Relaxed structures: Fm-3m Ag(111) on Pnnm CaCl2(010)

11 cells of Ag(111) on 3 of CaCl2(010), with [2-31] along [101]; the film is strained by −0.6% and −2.4% in the plane and +1.3% along its normal. The learned potential PET-MAD placed the film on the substrate, for up to three pairs of terminations. DFT then relaxed up to 6 Å on each side of the interface, with the rest of the substrate held and the rest of the film rigid, and the same atoms of each slab alone.

The interface (Ag55Ca18Cl36), relaxed in r2SCAN+rVV10:
109
Lattice="4.1424 6.2035 0 -8.2848 6.2035 0 0 0 43.2" pbc="T T F"
Cl -4.138 4.191 6.574
Cl 0.005 4.191 6.574
Cl -4.138 10.395 6.574
Ca -2.068 3.147 7.86
Ca 2.074 3.147 7.86
Ca -2.068 9.351 7.86
Cl 0.004 1.544 8.816
Cl -4.138 7.747 8.816
Cl 0.004 7.747 8.816
Cl -6.212 4.706 10.063
Cl -2.07 4.706 10.063
Cl 2.073 4.706 10.063
Ca 0 0 11.054
Ca -4.142 6.204 11.054
Ca 0 6.204 11.054
Cl -6.214 7.627 12.127
Cl -2.071 7.627 12.127
Cl 2.071 7.627 12.127
Cl -4.142 4.525 13.201
Cl 0 4.525 13.201
Cl -4.142 10.728 13.201
Ca -2.071 3.102 14.282
Ca 2.071 3.102 14.282
Ca -2.071 9.305 14.282
Cl 0 1.679 15.362
Cl -4.142 7.882 15.362
Cl 0 7.882 15.362
Cl -6.214 4.78 16.437
Cl -2.071 4.78 16.437
Cl 2.071 4.78 16.437
Ca 0 0 17.517
Ca -4.142 6.203 17.517
Ca 0 6.204 17.517
Cl -6.214 7.627 18.598
Cl -2.071 7.627 18.598
Cl 2.071 7.627 18.598
Cl -4.142 4.525 19.672
Cl 0 4.525 19.672
Cl -4.142 10.728 19.672
Ca -2.071 3.093 20.742
Ca -6.214 9.3 20.745
Ca -2.07 9.301 20.742
Cl 0 1.573 21.667
Cl -4.135 7.775 21.657
Cl -0.004 7.779 21.666
Cl 2.08 4.751 22.95
Cl -6.214 4.734 22.973
Cl -2.074 4.732 22.97
Ca 0.008 0.058 23.924
Ca -0.001 6.248 23.907
Ca -4.143 6.264 23.905
Cl -2.075 1.658 24.614
Cl -6.202 7.901 24.581
Cl -2.067 7.88 24.609
Ag -2.857 2.823 27.105
Ag 2.031 3.385 27.064
Ag -0.589 4.508 27.072
Ag -3.236 5.597 27.116
Ag 1.66 6.149 27.088
Ag -5.855 6.72 27.094
Ag -0.956 7.297 27.15
Ag -3.603 8.452 27.147
Ag -1.341 10.157 27.059
Ag -3.985 11.248 27.095
Ag -0.213 1.657 27.164
Ag -1.849 1.52 29.495
Ag 0.427 3.215 29.476
Ag -2.208 4.332 29.503
Ag 2.682 4.903 29.491
Ag -4.858 5.472 29.486
Ag 0.05 6.037 29.492
Ag -7.484 6.598 29.504
Ag -2.592 7.153 29.506
Ag -5.232 8.284 29.471
Ag -0.338 8.856 29.467
Ag -2.965 9.976 29.497
Ag -1.209 3.039 31.863
Ag -3.845 4.167 31.863
Ag 1.05 4.731 31.863
Ag -6.481 5.295 31.863
Ag -1.586 5.859 31.863
Ag 3.31 6.423 31.863
Ag -4.222 6.987 31.863
Ag 0.674 7.551 31.863
Ag -6.858 8.115 31.863
Ag -1.962 8.679 31.863
Ag -4.598 9.807 31.863
Ag -0.205 1.725 34.242
Ag -2.841 2.853 34.242
Ag 2.055 3.417 34.242
Ag -0.581 4.545 34.242
Ag -3.217 5.673 34.242
Ag 1.678 6.236 34.242
Ag -5.853 6.801 34.242
Ag -0.958 7.364 34.242
Ag -3.594 8.492 34.242
Ag -1.334 10.184 34.242
Ag -3.97 11.312 34.242
Ag -1.837 1.545 36.634
Ag 0.422 3.237 36.634
Ag -2.214 4.365 36.634
Ag 2.681 4.929 36.634
Ag -4.85 5.493 36.634
Ag 0.045 6.057 36.634
Ag -7.486 6.621 36.634
Ag -2.591 7.185 36.634
Ag -5.227 8.313 36.634
Ag -0.331 8.877 36.634
Ag -2.967 10.005 36.634

The strained slab of Fm-3m Ag(111) alone (Ag55), relaxed in r2SCAN+rVV10:
55
Lattice="4.1424 6.2035 0 -8.2848 6.2035 0 0 0 23.04" pbc="T T F"
Ag -0.199 1.676 6.746
Ag 2.06 3.367 6.749
Ag -3.211 5.624 6.749
Ag -3.588 8.443 6.75
Ag -2.833 2.805 6.754
Ag -0.574 4.496 6.751
Ag 1.685 6.188 6.752
Ag -5.848 6.752 6.751
Ag -0.951 7.317 6.752
Ag -1.329 10.135 6.752
Ag -3.964 11.262 6.751
Ag -1.831 1.505 9.145
Ag 0.429 3.197 9.147
Ag -2.207 4.326 9.148
Ag 2.687 4.888 9.146
Ag -4.844 5.454 9.146
Ag 0.052 6.018 9.148
Ag -7.481 6.581 9.147
Ag -2.586 7.147 9.147
Ag -5.222 8.273 9.147
Ag -2.962 9.966 9.147
Ag -0.328 8.838 9.15
Ag -1.209 3.035 11.522
Ag -3.845 4.163 11.522
Ag 1.05 4.727 11.522
Ag -6.482 5.291 11.522
Ag -1.586 5.855 11.522
Ag 3.31 6.419 11.522
Ag -4.222 6.983 11.522
Ag 0.673 7.547 11.522
Ag -6.858 8.111 11.522
Ag -1.963 8.675 11.522
Ag -4.599 9.803 11.522
Ag -0.205 1.721 13.902
Ag -2.841 2.849 13.902
Ag 2.055 3.413 13.902
Ag -0.582 4.54 13.902
Ag -3.218 5.668 13.902
Ag 1.678 6.232 13.902
Ag -5.854 6.796 13.902
Ag -0.958 7.36 13.902
Ag -3.594 8.488 13.902
Ag -1.335 10.18 13.902
Ag -3.971 11.308 13.902
Ag -1.838 1.541 16.294
Ag 0.422 3.233 16.294
Ag -2.214 4.361 16.294
Ag 2.681 4.925 16.294
Ag -4.85 5.489 16.294
Ag 0.045 6.053 16.294
Ag -7.486 6.617 16.294
Ag -2.591 7.18 16.294
Ag -5.227 8.308 16.294
Ag -0.331 8.872 16.294
Ag -2.967 10 16.294
